Trigonal Ti3NbGa2N2 from first principles

Ti3NbGa2N2 was modelled from Ti3TaGa2N2 (P3m1; itself a constructed crystal) by replacing Ta by Nb.

How was it computed?
We optimised the atoms and lattice with plane-wave r2SCAN, keeping the symmetry. For comparison we relaxed it with PBEsol and the machine-learned potential MACE-MPA-0.

Computing times, on virtual CPUs of a shared Intel Xeon server
Method | k-points | One run
r2SCAN | 15×15×3 | 76 s on 1 CPU
PBEsol | 15×15×3 | 72 s on 1 CPU
r2SCAN+SOC | 15×15×3 | 3.9 min on 1 CPU
MACE-MPA-0 | n/a | under 1 s on 1 CPU
One run is the wall time to compute the 8-atom cell from scratch, at fixed geometry with those k-points, plus any analysis of its bands, orbitals and charges, which differs between methods.

The density of states is a broadened average over interpolated bands, and can be 20% or more from the value at the Fermi level itself.

What does the calculation predict?
Property | r2SCAN | PBEsol | MACE-MPA-0
Formation energy (eV/atom) | −1.207 | −1.224 | −1.124
Volume per atom (Å³) | 13.17 | 12.95 | 13.33
Bulk modulus (GPa) | n/a | 177 | 161
Density of states at E_F (states/eV per atom) | 0.47 | 0.49 | n/a
Shear modulus (GPa) | n/a | 112 | 95
Debye temperature from elasticity (K) | n/a | 584 | 543
Highest phonon at Γ (cm⁻¹) | 591 | 607 | 501

It has no band gap in r2SCAN, and the states at the Fermi level are mainly Ti d.

What is known of its stability?
At 0 K, r2SCAN finds no imaginary vibration at the zone centre.

Where are the atoms?
The crystal is trigonal (P3m1). Its primitive cell in extended XYZ format, in Å:
8
Lattice="3.0101 0 0 -1.5051 2.6068 0 0 0 13.4286" pbc="T T T"
N 1.505 0.869 5.487
N 1.505 0.869 12.359
Ti 0 0 0.026
Ti 0 0 4.34
Ti 0 1.738 6.643
Ga 0 0 8.798
Ga 0 1.738 2.182
Nb 0 1.738 11.024